Relaxed structures from a DFT study of one Mn atom on free-standing graphene with a single C vacancy, at 2% biaxial tension

They can include metastable forms and reference structures, such as a clean host or a free molecule. Learned potentials proposed many of the starting structures, and made any amorphous part.

A slab (C71Mn, net moment 1 μB), relaxed in r2SCAN+rVV10:
72
Lattice="15.0231 0 0 -7.5115 13.0104 0 0 0 14" pbc="T T F"
C 5.025 0.002 6.444
C 7.51 0.002 6.426
C 9.994 0.002 6.443
C 5.016 1.449 6.449
C 7.51 1.447 6.43
C 10.004 1.449 6.448
C 6.261 2.172 6.436
C 8.758 2.172 6.435
C 3.761 3.622 6.449
C 6.26 3.616 6.435
C 8.759 3.616 6.435
C 11.259 3.622 6.448
C 5.009 4.339 6.436
C 7.51 4.338 6.433
C 10.01 4.339 6.435
C 2.513 4.354 6.443
C 12.506 4.354 6.443
C -2.509 5.791 6.428
C -0.002 5.794 6.433
C 2.505 5.792 6.428
C 5.007 5.783 6.431
C 7.51 5.78 6.436
C 10.013 5.783 6.431
C -1.255 6.511 6.426
C 1.251 6.511 6.426
C 3.755 6.505 6.427
C 6.258 6.502 6.436
C 8.761 6.502 6.436
C 11.265 6.505 6.427
C -3.752 7.945 6.428
C 3.748 7.945 6.429
C 6.255 7.942 6.449
C 8.764 7.942 6.45
C -1.252 7.952 6.422
C 1.249 7.952 6.422
C -2.502 8.671 6.426
C -0.002 8.674 6.421
C 2.498 8.671 6.426
C 4.997 8.657 6.444
C 10.022 8.657 6.444
C -2.497 10.115 6.433
C -0.002 10.118 6.422
C 2.493 10.114 6.433
C -1.249 10.841 6.426
C 1.245 10.841 6.426
C -1.245 12.287 6.428
C 1.241 12.287 6.428
C 2.52 1.457 6.525
C 12.499 1.457 6.524
C -1.273 2.209 6.543
C 1.269 2.209 6.543
C 3.761 2.174 6.47
C 11.258 2.174 6.469
C -1.266 3.646 6.469
C 1.263 3.646 6.469
C -0.002 4.355 6.457
C 7.51 8.665 6.471
C -4.989 10.093 6.47
C 4.985 10.093 6.47
C 7.51 10.099 6.526
C -6.237 10.806 6.544
C -3.743 10.834 6.458
C 3.739 10.834 6.458
C 6.232 10.806 6.544
C -3.724 12.283 6.47
C 3.721 12.283 6.469
C -4.966 13.008 6.544
C 4.962 13.008 6.543
C -0.002 1.583 6.662
C -6.144 12.22 6.662
C 6.14 12.22 6.662
Mn 15.021 0.001 7.579
